Relaxed structures from a DFT study of these cases:
- an O vacancy with added H near the interface of HfO2/SiO2 on Si0.75Ge0.25(001) strained to Si
- an O vacancy near the interface of HfO2/SiO2 on Si0.75Ge0.25(001) strained to Si

They can include metastable forms and reference structures, such as a clean host or a free molecule. Learned potentials proposed many of the starting structures, and made any amorphous part.

A periodic cell (Ge22H5Hf33O129Si100, net moment 1 μB), relaxed in r2SCAN:
289
Lattice="10.8885 0 0 0 10.8885 0 1.0626 -0.3853 38.1647" pbc="T T T"
O 2.832 2.763 0.079
O 8.299 8.133 0.127
Si 4.039 3.859 0.225
Si 9.466 9.268 0.203
Si 1.584 1.746 0.328
Si 1.987 7.053 0.295
Si 4.058 9.385 0.278
Si 7.195 6.977 0.402
Si 7.493 1.798 0.487
Si 9.132 3.568 0.485
Ge 2.815 0.052 1.539
Si 0.232 8.133 1.498
Si 8.502 0.047 1.635
Si 5.666 2.768 1.606
Si 3.057 5.502 1.638
Ge 5.575 8.176 1.627
Ge 8.291 5.385 1.732
Ge 0.055 2.749 1.763
Si 4.282 1.37 2.935
Ge 1.544 4.207 2.994
Si 9.795 6.786 2.96
Si 1.506 9.517 2.966
Ge 7.006 9.609 2.966
Si 6.902 4.085 3.13
Si 4.32 6.802 3.106
Si 9.753 1.289 3.173
Ge 8.387 8.154 4.344
Si 5.599 0.035 4.37
Ge 2.918 2.731 4.352
Si 8.33 2.708 4.424
Si 0.187 5.502 4.431
Si 2.896 8.194 4.365
Si 5.633 5.465 4.506
Si 0.243 10.837 4.465
Si 1.573 1.362 5.795
Si 6.96 1.361 5.75
Si 4.243 4.098 5.781
Si 9.717 4.091 5.774
Si 1.55 6.848 5.752
Si 7.021 6.822 5.812
Si 4.269 9.542 5.763
Si 9.725 9.514 5.77
Ge 8.34 -0.003 7.133
Ge 5.593 2.707 7.141
Si 11.082 2.725 7.149
Si 2.948 0.037 7.157
Ge 2.889 5.475 7.156
Si 8.383 5.464 7.16
Ge 11.051 8.141 7.166
Si 5.639 8.184 7.156
Si 9.723 1.366 8.52
Si 1.525 4.096 8.539
Ge 6.98 4.108 8.536
Si 4.3 6.812 8.539
Ge 1.551 9.565 8.534
Si 4.273 1.36 8.583
Si 9.691 6.793 8.584
Si 6.989 9.525 8.551
Si 5.668 0.006 9.925
Si 11.019 -0.002 9.908
Ge 8.341 2.688 9.946
Si 2.928 2.785 9.895
Si 11.056 5.435 9.923
Si 5.611 5.455 9.938
Ge 2.943 8.171 9.944
Si 8.339 8.179 9.939
Si 1.536 1.388 11.134
Si 9.681 4.106 11.282
Si 1.512 6.804 11.283
Si 6.966 6.815 11.28
Si 4.355 9.543 11.293
Si 9.674 9.542 11.35
Si 6.983 1.316 11.382
Si 4.286 4.103 11.353
Ge 2.951 0.103 12.509
Ge 11.034 2.65 12.546
Si 5.657 2.711 12.742
Si 2.909 5.532 12.652
Ge 8.32 5.48 12.695
Si 11.081 8.181 12.669
Si 8.311 -0.042 12.809
Ge 5.656 8.147 12.758
Ge 1.545 4.065 13.881
Si 1.627 9.597 13.873
Si 4.287 1.325 14.078
Si 9.741 1.318 14.071
Si 6.969 4.096 14.142
Si 9.734 6.856 14.075
Si 4.152 6.884 14.153
Ge 7.01 9.473 14.352
Si 2.646 2.51 15.23
Si 10.903 5.211 15.227
Si 0.534 0.188 15.301
Si 8.688 2.974 15.331
Si 5.221 5.182 15.291
Si 3.228 8.756 15.357
Si 5.039 10.393 15.397
Si 8.259 7.813 15.643
O 1.566 1.382 15.741
O 9.79 4.113 15.8
H 7.218 6.767 15.825
H 0.782 5.818 16.335
O 3.062 3.302 16.592
O 8.159 2.206 16.675
O 11.172 10.258 16.709
H 5.275 -0.072 16.808
O 2.447 8.648 16.83
O 5.266 5.526 16.904
O 8.876 8.068 17.162
Si 1.26 9.383 17.687
Si 2.608 3.405 18.139
O 6.477 3.562 18.083
Si 7.864 2.727 18.178
O 10.048 5.921 18.184
O 1.081 3.991 18.251
Si 5.351 4.702 18.292
Si 9.784 7.507 18.389
O 11.206 8.281 18.407
O 9.236 3.475 18.66
O 2.716 1.942 18.794
O 3.844 4.28 18.762
Si 10.512 4.497 18.826
O 1.965 10.3 18.821
O 7.463 1.507 19.136
O 5.973 5.61 19.476
Si 2.077 0.775 19.694
O 9.002 7.737 19.821
O 0.574 1.293 20.058
O 6.68 10.073 20.153
Si 7.543 0.549 20.423
O 10.734 4.733 20.399
O 9.14 0.26 20.61
O 2.931 0.56 21.045
Si 6.399 5.194 20.987
Si 10.402 1.037 21.225
O 7.839 4.528 21.251
Si 9.198 7.992 21.413
Hf 6.007 8.801 21.482
O 5.287 4.158 21.596
O 6.394 6.662 21.699
O 7.083 1.213 21.814
O 3.254 5.753 21.83
O 10.368 8.956 21.767
Hf 9.723 4.463 22.006
O 10.038 2.417 22.074
O 4.158 8.224 22.05
O 7.859 8.575 22.239
O 2.858 3.135 22.328
O 9.327 6.58 22.263
O 1.556 7.697 22.315
Si 3.892 4.361 22.356
O 11.061 0.282 22.502
Si 3.019 7.182 22.537
O 5.397 10.275 22.743
Hf 3.153 1.027 22.954
O 11.299 4.813 23.317
Hf 0.702 9.232 23.296
Hf 7.586 6.636 23.517
O 2.594 9.95 23.459
Hf 6.585 0.846 23.702
O 4.907 1.952 23.749
O 1.599 1.81 23.904
O 3.845 4.594 24.014
O 6.474 5.002 23.986
Hf 10.441 1.535 24.126
O 8.865 4.861 24.126
O 8.415 1.977 24.174
O 3.35 7.201 24.212
O 5.883 7.611 24.221
Hf 1.852 3.824 24.342
Hf 4.445 9.189 24.296
O 11.47 7.822 24.827
Hf 10.435 6.029 24.905
O 10.639 10.594 24.898
O 8.74 7.452 24.964
O 6.227 10.142 25.056
O 3.722 0.33 25.225
Hf 7.507 3.6 25.18
Hf 5.042 5.915 25.151
O 11.003 3.068 25.424
O 1.385 5.473 25.637
O 6.585 1.665 25.712
Hf 4.545 2.191 25.887
O 2.721 3.005 26.066
O 5.591 4.004 26.096
Hf 2.161 7.311 26.177
O 3.719 8.766 26.198
O 6.707 6.26 26.487
O 3.764 6.016 26.674
O 8.606 9.762 26.691
O 9.795 5.986 26.779
Hf 6.821 -0.254 26.923
O 1.458 0.767 27.011
Hf 8.3 7.579 26.956
O 1.282 9.111 27.034
Hf 10.524 10.412 26.954
O 7.999 3.747 27.073
Hf 3.022 10.466 27.071
O 9.926 1.444 27.194
Hf 0.94 2.706 27.322
O 4.694 0.88 27.518
O 6.495 8.805 27.72
Hf 6.512 4.905 28.057
O 1.949 6.896 28.237
O 9.973 7.935 28.19
O 7.268 1.122 28.356
O 10.392 3.902 28.367
Hf 8.879 2.484 28.542
O 2.241 3.78 28.483
O 4.905 3.658 28.616
Hf 3.38 5.46 28.658
O 8.024 6.161 28.714
Hf 9.956 5.842 28.918
O 5.225 6.376 29.011
O 2.77 9.713 29.032
O 10.62 10.324 29.036
Hf 0.834 8.501 29.143
Hf 5.598 1.87 29.366
O 0.922 1.855 29.507
O 7.298 3.456 29.566
Hf 5.762 8.317 29.551
O 5.411 10.473 29.823
O 3.728 1.496 30.056
O 11.071 6.923 30.278
O 9.277 1.869 30.437
Hf 2.354 2.956 30.362
O 2.904 5.099 30.543
O 7.379 8.189 30.526
Hf 10.897 0.478 30.747
Hf 3.608 10.352 30.683
O 9.532 4.656 30.895
O 4.399 8.457 31.05
O 0.912 9.349 31.05
O 5.846 2.493 31.398
Hf 7.925 3.23 31.557
O 1.944 0.844 31.759
O 1.048 3.675 31.811
Si 10.569 4.491 32.114
Si 7.704 8.389 32.096
O 3.494 3.365 32.232
O 7.064 4.916 32.225
Hf 11.157 7.855 32.303
O 9.875 0.079 32.436
O 2.384 7.199 32.419
O 9.164 7.826 32.363
O 7.455 9.937 32.465
Hf 2.506 5.17 32.618
Si 4.826 2.587 32.672
O 7.797 1.69 32.786
O 11.226 5.799 32.784
O 6.491 7.576 32.91
O 3.205 9.823 32.86
O 4.257 1.101 33.041
Si 8.4 0.23 33.078
Si 2.742 0.462 33.148
O 4.713 5.928 33.094
Hf 4.045 7.937 33.12
O 9.743 3.572 33.209
Si 6.363 5.923 33.241
O 5.432 3.308 34.005
O 11.187 8.71 34.092
O 1.913 0.767 34.463
O 2.428 5.172 34.579
O 8.251 0.045 34.7
O 7.172 5.822 34.655
Si 9.963 3.418 34.872
O 3.405 7.585 34.976
O 11.492 2.871 35.205
O 8.772 2.489 35.41
O 9.624 4.897 35.413
O 9.246 7.453 35.394
O 3.474 2.529 35.478
Si 5.101 2.783 35.53
Si 10.745 8.122 35.521
Si 1.941 1.95 35.582
Si 8.476 6.044 35.611
Si 2.425 6.424 35.599
Si 7.79 1.221 35.708
O 6.178 1.548 35.661
O 11.806 6.956 35.878
O 5.434 3.776 36.783
O 10.803 9.195 36.77
O 1.843 1.26 37.044
O 2.83 5.847 37.068
O 7.859 5.966 37.112
O 8.111 0.754 37.212
H 5.773 9.573 37.235
H 10.695 3.619 37.333
O 4.004 7.903 37.968

A periodic cell (Ge22H5Hf33O129Si100, net moment 1 μB), relaxed in r2SCAN:
289
Lattice="10.8885 0 0 0 10.8885 0 1.0626 -0.3853 38.1647" pbc="T T T"
O 2.827 2.762 0.08
O 8.294 8.133 0.128
Si 4.034 3.857 0.227
Si 9.461 9.266 0.205
Si 1.579 1.744 0.329
Si 1.981 7.052 0.296
Si 4.05 9.385 0.279
Si 7.19 6.976 0.403
Si 7.487 1.797 0.488
Si 9.125 3.567 0.486
Ge 2.808 0.051 1.541
Si 0.226 8.13 1.5
Si 8.496 0.046 1.636
Si 5.659 2.765 1.607
Si 3.05 5.5 1.639
Ge 5.568 8.174 1.627
Ge 8.284 5.383 1.734
Ge 0.048 2.748 1.763
Si 4.274 1.369 2.937
Ge 1.536 4.206 2.995
Si 9.789 6.784 2.961
Si 1.499 9.515 2.968
Ge 6.998 9.608 2.966
Si 6.895 4.083 3.132
Si 4.313 6.801 3.107
Si 9.746 1.288 3.174
Ge 8.379 8.153 4.341
Si 5.591 0.033 4.371
Ge 2.909 2.729 4.353
Si 8.323 2.705 4.426
Si 0.179 5.5 4.433
Si 2.889 8.192 4.367
Si 5.624 5.462 4.506
Si 0.235 10.835 4.466
Si 1.564 1.36 5.797
Si 6.952 1.359 5.752
Si 4.233 4.097 5.781
Si 9.71 4.089 5.777
Si 1.542 6.847 5.754
Si 7.014 6.82 5.809
Si 4.262 9.54 5.765
Si 9.715 9.512 5.77
Ge 8.331 -0.006 7.136
Ge 5.585 2.708 7.141
Si 2.939 0.035 7.16
Si 11.073 2.723 7.153
Ge 2.879 5.472 7.159
Si 8.376 5.465 7.16
Ge 11.039 8.139 7.166
Si 5.634 8.181 7.156
Si 9.711 1.365 8.523
Si 1.513 4.095 8.544
Ge 6.971 4.111 8.535
Si 4.293 6.81 8.538
Ge 1.539 9.562 8.534
Si 4.265 1.361 8.582
Si 9.684 6.79 8.587
Si 6.981 9.52 8.554
Si 5.661 0.009 9.922
Si 11.009 -0.005 9.907
Ge 8.328 2.69 9.945
Si 2.921 2.784 9.897
Si 11.049 5.436 9.932
Si 5.602 5.456 9.94
Ge 2.931 8.165 9.938
Si 8.33 8.174 9.942
Si 1.525 1.388 11.132
Si 9.665 4.108 11.288
Si 1.515 6.798 11.292
Si 6.953 6.815 11.286
Si 4.339 9.546 11.279
Si 6.971 1.322 11.383
Si 4.279 4.102 11.356
Si 9.667 9.537 11.35
Ge 2.934 0.097 12.505
Ge 11.025 2.65 12.543
Si 2.913 5.524 12.67
Ge 8.298 5.476 12.71
Ge 5.639 8.158 12.747
Si 11.077 8.174 12.667
Si 8.305 -0.034 12.8
Si 5.638 2.708 12.751
Ge 1.532 4.062 13.883
Si 1.62 9.588 13.875
Si 4.268 1.316 14.074
Si 9.74 1.313 14.069
Si 9.725 6.858 14.079
Si 6.951 4.073 14.159
Si 4.158 6.882 14.163
Ge 7.003 9.487 14.339
Si 2.63 2.501 15.228
Si 10.895 5.213 15.23
Si 0.529 0.179 15.304
Si 8.691 2.964 15.332
Si 5.705 5.663 15.345
Si 3.231 8.756 15.354
Si 5.036 10.397 15.398
H 7.14 6.796 15.725
Si 8.297 7.872 15.658
O 1.554 1.379 15.753
O 9.782 4.114 15.803
H 0.779 5.814 16.337
O 3.077 3.31 16.569
O 8.179 2.186 16.679
O 11.171 10.246 16.713
H 5.27 -0.058 16.806
O 2.455 8.648 16.831
O 5.244 5.534 16.914
O 8.892 8.082 17.187
Si 1.271 9.381 17.69
O 6.493 3.568 18.047
Si 2.62 3.406 18.118
Si 7.873 2.724 18.174
O 1.091 3.991 18.239
O 10.058 5.92 18.189
Si 5.359 4.694 18.283
Si 9.804 7.506 18.408
O 11.226 8.277 18.422
O 9.245 3.475 18.657
O 2.722 1.941 18.772
O 3.855 4.271 18.756
Si 10.525 4.493 18.823
O 1.974 10.304 18.82
O 7.459 1.52 19.146
O 5.986 5.589 19.476
Si 2.088 0.783 19.687
O 9.014 7.73 19.833
O 0.587 1.302 20.057
O 6.693 10.073 20.155
Si 7.553 0.552 20.425
O 10.746 4.725 20.398
O 9.152 0.268 20.6
O 2.945 0.572 21.037
Si 6.407 5.189 20.99
Si 10.413 1.041 21.223
O 7.848 4.528 21.259
Si 9.207 7.991 21.424
Hf 6.016 8.802 21.484
O 5.294 4.156 21.602
O 6.402 6.66 21.695
O 7.098 1.209 21.821
O 3.261 5.754 21.83
O 10.373 8.961 21.771
Hf 9.734 4.464 22.007
O 4.165 8.225 22.047
O 10.046 2.418 22.076
O 7.867 8.573 22.245
O 2.863 3.137 22.329
O 9.339 6.58 22.272
O 1.563 7.699 22.314
Si 3.898 4.362 22.358
O 11.072 0.285 22.499
Si 3.026 7.183 22.536
O 5.405 10.274 22.744
Hf 3.16 1.031 22.95
O 11.306 4.814 23.319
Hf 0.71 9.234 23.297
Hf 7.591 6.633 23.518
O 2.603 9.953 23.454
Hf 6.592 0.844 23.706
O 4.913 1.951 23.75
O 1.607 1.81 23.905
O 3.849 4.595 24.016
O 6.479 5 23.987
Hf 10.448 1.535 24.125
O 8.871 4.858 24.128
O 8.421 1.975 24.178
O 3.356 7.203 24.212
O 5.888 7.61 24.22
Hf 1.858 3.823 24.345
Hf 4.45 9.19 24.298
O 11.476 7.823 24.827
Hf 10.44 6.029 24.906
O 10.646 10.594 24.896
O 8.743 7.451 24.965
O 6.232 10.14 25.059
O 3.728 0.328 25.228
Hf 7.513 3.599 25.182
Hf 5.047 5.915 25.153
O 11.009 3.066 25.424
O 1.389 5.474 25.639
O 6.589 1.664 25.715
Hf 4.55 2.19 25.889
O 2.727 3.005 26.069
O 5.595 4.003 26.097
Hf 2.166 7.31 26.179
O 3.724 8.766 26.199
O 6.71 6.26 26.488
O 3.768 6.015 26.675
O 8.611 9.761 26.692
O 9.8 5.986 26.78
Hf 6.827 -0.255 26.926
O 1.462 0.766 27.011
Hf 8.305 7.578 26.958
O 1.286 9.11 27.035
Hf 10.529 10.412 26.954
O 8.003 3.747 27.074
Hf 3.027 10.466 27.073
O 9.93 1.444 27.196
Hf 0.944 2.705 27.324
O 4.699 0.88 27.52
O 6.5 8.805 27.722
Hf 6.515 4.904 28.058
O 1.953 6.895 28.238
O 9.977 7.934 28.192
O 7.272 1.121 28.358
O 10.395 3.901 28.368
Hf 8.882 2.483 28.544
O 2.244 3.779 28.484
O 4.908 3.657 28.616
Hf 3.384 5.459 28.659
O 8.027 6.16 28.715
Hf 9.959 5.841 28.92
O 5.228 6.376 29.012
O 2.773 9.712 29.034
O 10.624 10.324 29.036
Hf 0.837 8.5 29.144
Hf 5.601 1.87 29.367
O 0.924 1.854 29.507
O 7.301 3.455 29.566
Hf 5.764 8.316 29.552
O 5.414 10.473 29.824
O 3.73 1.496 30.057
O 11.074 6.921 30.279
O 9.28 1.87 30.438
Hf 2.356 2.955 30.363
O 2.907 5.098 30.544
O 7.38 8.186 30.527
Hf 10.899 0.477 30.748
Hf 3.612 10.352 30.685
O 9.534 4.656 30.895
O 4.401 8.457 31.051
O 0.912 9.348 31.052
O 5.847 2.494 31.4
Hf 7.926 3.23 31.558
O 1.945 0.844 31.759
O 1.048 3.675 31.811
Si 10.57 4.491 32.115
Si 7.705 8.387 32.097
O 3.494 3.364 32.233
O 7.065 4.916 32.226
Hf 11.157 7.854 32.305
O 9.876 0.078 32.436
O 2.385 7.199 32.42
O 9.165 7.823 32.363
O 7.456 9.935 32.465
Hf 2.506 5.17 32.618
Si 4.826 2.587 32.673
O 7.798 1.688 32.785
O 11.226 5.798 32.785
O 6.491 7.575 32.911
O 3.206 9.823 32.861
O 4.257 1.1 33.04
Si 8.401 0.229 33.078
Si 2.743 0.461 33.149
O 4.713 5.928 33.094
Hf 4.045 7.936 33.122
O 9.742 3.571 33.208
Si 6.363 5.922 33.242
O 5.432 3.307 34.006
O 11.185 8.71 34.093
O 1.912 0.766 34.462
O 2.429 5.171 34.579
O 8.25 0.044 34.7
O 7.171 5.82 34.656
Si 9.962 3.417 34.872
O 3.404 7.584 34.976
O 11.491 2.87 35.205
O 8.77 2.487 35.408
O 9.623 4.896 35.413
O 9.244 7.452 35.394
O 3.472 2.527 35.478
Si 5.099 2.781 35.532
Si 10.743 8.121 35.522
Si 1.94 1.949 35.583
Si 8.474 6.043 35.612
Si 2.424 6.423 35.6
Si 7.789 1.219 35.708
O 6.176 1.546 35.661
O 11.805 6.955 35.877
O 5.432 3.774 36.785
O 10.8 9.193 36.772
O 1.839 1.258 37.044
O 2.827 5.845 37.069
O 7.857 5.965 37.112
O 8.109 0.753 37.211
H 5.764 9.573 37.236
H 10.687 3.617 37.333
O 3.997 7.903 37.968

A periodic cell (Ge22H5Hf33O129Si100, net moment 1 μB), relaxed in r2SCAN:
289
Lattice="10.8885 0 0 0 10.8885 0 1.0626 -0.3853 38.1647" pbc="T T T"
O 2.834 2.769 0.081
O 8.301 8.141 0.128
Si 4.041 3.865 0.226
Si 9.469 9.274 0.202
Si 1.586 1.752 0.33
Si 1.99 7.059 0.296
Si 4.059 9.392 0.279
Si 7.197 6.984 0.402
Si 7.495 1.806 0.489
Si 9.133 3.576 0.486
Ge 2.817 0.059 1.542
Si 0.234 8.14 1.499
Si 8.506 0.055 1.635
Si 5.668 2.776 1.608
Si 3.062 5.509 1.639
Ge 5.577 8.183 1.627
Ge 8.293 5.393 1.734
Ge 0.057 2.757 1.764
Si 4.283 1.378 2.937
Ge 1.546 4.215 2.995
Si 9.798 6.794 2.96
Si 1.508 9.524 2.969
Ge 7.008 9.618 2.966
Si 6.904 4.095 3.133
Si 4.324 6.81 3.109
Si 9.755 1.298 3.174
Ge 8.391 8.165 4.343
Si 5.601 0.044 4.37
Ge 2.92 2.74 4.353
Si 8.332 2.717 4.426
Si 0.19 5.511 4.432
Si 2.899 8.203 4.367
Si 0.245 -0.043 4.468
Si 5.637 5.476 4.512
Si 1.575 1.371 5.797
Si 6.961 1.371 5.752
Si 4.243 4.109 5.782
Si 9.721 4.1 5.776
Si 7.03 6.835 5.816
Si 1.552 6.857 5.754
Si 9.725 9.525 5.774
Si 4.272 9.552 5.764
Ge 8.34 0.009 7.138
Ge 5.595 2.72 7.142
Si 2.951 0.046 7.159
Si 11.084 2.734 7.152
Ge 2.889 5.484 7.159
Si 8.394 5.477 7.165
Si 5.647 8.199 7.157
Ge 11.052 8.151 7.167
Si 9.722 1.379 8.524
Si 1.525 4.105 8.545
Ge 6.983 4.124 8.533
Si 4.307 6.823 8.534
Ge 1.551 9.575 8.534
Si 4.274 1.373 8.584
Si 9.704 6.803 8.594
Si 6.991 9.54 8.561
Si 5.67 0.032 9.933
Si 11.018 0.008 9.907
Ge 8.344 2.714 9.947
Si 2.928 2.793 9.901
Si 11.073 5.448 9.941
Si 5.613 5.467 9.938
Ge 2.954 8.182 9.934
Si 8.343 8.188 9.941
Si 1.529 1.401 11.137
Si 9.679 4.129 11.296
Si 1.554 6.808 11.293
Si 6.963 6.829 11.281
Si 9.679 9.548 11.349
Si 4.345 9.567 11.285
Si 6.986 1.351 11.388
Si 4.29 4.112 11.355
Ge 2.927 0.103 12.515
Ge 11.026 2.66 12.551
Si 11.1 8.174 12.647
Si 2.94 5.528 12.688
Ge 8.307 5.498 12.713
Ge 5.642 8.172 12.737
Si 8.308 -0.022 12.793
Si 5.645 2.732 12.762
Ge 1.53 4.079 13.889
Si 1.609 9.592 13.884
Si 4.267 1.328 14.073
Si 9.739 1.316 14.072
Si 9.742 6.885 14.071
Si 6.961 4.108 14.168
Si 4.189 6.898 14.174
Ge 6.991 9.501 14.336
Si 2.622 2.505 15.227
Si 10.89 5.231 15.238
Si 0.511 0.176 15.316
Si 8.691 2.973 15.327
Si 5.808 5.771 15.422
Si 3.228 8.762 15.355
Si 5.029 10.41 15.405
H 6.905 6.767 15.631
Si 8.82 8.452 15.56
O 1.547 1.381 15.733
O 9.785 4.121 15.799
H 0.774 5.828 16.349
O 3.073 3.299 16.573
O 8.177 2.189 16.669
H 5.272 -0.045 16.811
O 2.45 8.647 16.833
O 11.193 10.29 16.759
O 5.183 5.486 16.913
O 8.823 7.989 17.159
Si 1.268 9.368 17.704
O 6.491 3.56 18.048
Si 2.612 3.369 18.122
Si 7.867 2.712 18.17
O 1.086 3.959 18.244
O 10.051 5.89 18.193
Si 5.338 4.668 18.286
Si 9.772 7.472 18.385
O 11.188 8.256 18.376
O 2.704 1.89 18.747
O 9.243 3.447 18.665
O 3.847 4.219 18.779
Si 10.522 4.465 18.828
O 1.969 10.246 18.871
O 7.446 1.501 19.132
O 5.963 5.571 19.477
Si 2.082 0.752 19.697
O 8.995 7.714 19.816
O 0.583 1.279 20.063
O 6.681 10.063 20.151
Si 7.541 0.543 20.419
O 10.746 4.704 20.4
O 9.14 0.258 20.594
O 2.946 0.568 21.045
Si 6.398 5.177 20.987
Si 10.401 1.027 21.222
O 7.842 4.519 21.254
Si 9.202 7.978 21.406
Hf 6.011 8.791 21.481
O 5.293 4.143 21.61
O 6.395 6.65 21.69
O 10.376 8.942 21.747
O 7.088 1.202 21.814
O 3.262 5.745 21.831
Hf 9.726 4.452 22.005
O 10.037 2.406 22.074
O 4.16 8.218 22.051
O 7.865 8.564 22.234
O 2.857 3.13 22.337
O 9.333 6.57 22.261
O 1.56 7.686 22.313
Si 3.896 4.353 22.363
O 11.049 0.268 22.502
Si 3.023 7.173 22.537
O 5.402 10.266 22.743
Hf 3.155 1.023 22.958
O 11.3 4.805 23.317
Hf 0.701 9.221 23.288
Hf 7.588 6.626 23.511
O 2.591 9.943 23.454
Hf 6.586 0.839 23.702
O 4.91 1.947 23.75
O 1.595 1.8 23.901
O 3.845 4.588 24.02
O 6.475 4.996 23.988
Hf 10.44 1.525 24.126
O 8.866 4.852 24.125
O 8.414 1.969 24.175
O 3.352 7.195 24.212
O 5.886 7.604 24.215
Hf 1.851 3.815 24.343
Hf 4.445 9.181 24.292
O 11.47 7.815 24.823
Hf 10.435 6.021 24.904
O 10.639 10.585 24.898
O 8.738 7.443 24.961
O 6.225 10.136 25.058
O 3.721 0.324 25.221
Hf 7.508 3.594 25.181
Hf 5.044 5.91 25.153
O 11.004 3.059 25.424
O 1.385 5.467 25.637
O 6.586 1.658 25.714
Hf 4.547 2.186 25.887
O 2.721 2.996 26.066
O 5.592 3.998 26.098
Hf 2.161 7.304 26.176
O 3.719 8.761 26.195
O 6.705 6.256 26.49
O 3.764 6.011 26.674
O 8.605 9.756 26.69
O 9.795 5.981 26.778
Hf 6.821 -0.259 26.924
O 1.457 0.76 27.011
Hf 8.301 7.573 26.954
O 1.283 9.105 27.033
Hf 10.524 10.405 26.953
O 8 3.743 27.073
Hf 3.022 10.46 27.068
O 9.925 1.438 27.195
Hf 0.94 2.7 27.322
O 4.694 0.874 27.517
O 6.495 8.8 27.721
Hf 6.512 4.9 28.058
O 1.948 6.89 28.236
O 9.975 7.931 28.188
O 7.268 1.117 28.357
O 10.392 3.897 28.366
Hf 8.879 2.479 28.542
O 2.242 3.775 28.483
O 4.906 3.653 28.617
Hf 3.38 5.455 28.657
O 8.025 6.157 28.714
Hf 9.957 5.838 28.917
O 5.225 6.372 29.013
O 2.771 9.707 29.029
O 10.621 10.319 29.037
Hf 0.835 8.496 29.142
Hf 5.598 1.865 29.367
O 0.923 1.851 29.508
O 7.299 3.453 29.566
Hf 5.763 8.312 29.551
O 5.41 10.469 29.823
O 3.728 1.492 30.057
O 11.071 6.921 30.278
O 9.278 1.866 30.437
Hf 2.355 2.953 30.362
O 2.903 5.096 30.543
O 7.38 8.188 30.527
Hf 10.898 0.474 30.747
Hf 3.606 10.348 30.682
O 9.534 4.653 30.895
O 4.399 8.454 31.049
O 0.917 9.346 31.049
O 5.848 2.49 31.399
Hf 7.926 3.228 31.557
O 1.945 0.842 31.761
O 1.049 3.672 31.812
Si 10.571 4.489 32.114
Si 7.706 8.387 32.097
O 3.496 3.363 32.232
O 7.066 4.914 32.226
Hf 11.159 7.853 32.303
O 9.876 0.076 32.437
O 2.386 7.197 32.42
O 9.166 7.825 32.363
O 7.457 9.935 32.468
Hf 2.507 5.168 32.619
Si 4.828 2.586 32.673
O 7.8 1.688 32.787
O 11.228 5.797 32.784
O 6.492 7.575 32.91
O 3.207 9.822 32.86
O 4.258 1.101 33.043
Si 8.402 0.228 33.08
Si 2.744 0.46 33.15
O 4.715 5.926 33.095
Hf 4.047 7.935 33.12
O 9.744 3.571 33.209
Si 6.365 5.921 33.242
O 5.434 3.308 34.005
O 11.19 8.709 34.091
O 1.916 0.766 34.464
O 2.43 5.172 34.58
O 8.253 0.046 34.703
O 7.175 5.821 34.655
Si 9.966 3.419 34.873
O 3.407 7.586 34.976
O 11.494 2.871 35.206
O 8.774 2.49 35.411
O 9.627 4.899 35.413
O 9.249 7.454 35.394
O 3.476 2.53 35.479
Si 5.103 2.784 35.531
Si 10.747 8.123 35.521
Si 1.944 1.95 35.583
Si 8.478 6.045 35.612
Si 2.428 6.425 35.6
Si 7.792 1.222 35.71
O 6.18 1.549 35.663
O 11.809 6.958 35.879
O 5.436 3.779 36.782
O 10.806 9.198 36.769
O 1.845 1.262 37.046
O 2.834 5.851 37.07
O 7.863 5.97 37.113
O 8.113 0.759 37.214
H 5.773 9.58 37.236
H 10.695 3.627 37.333
O 4.005 7.91 37.968
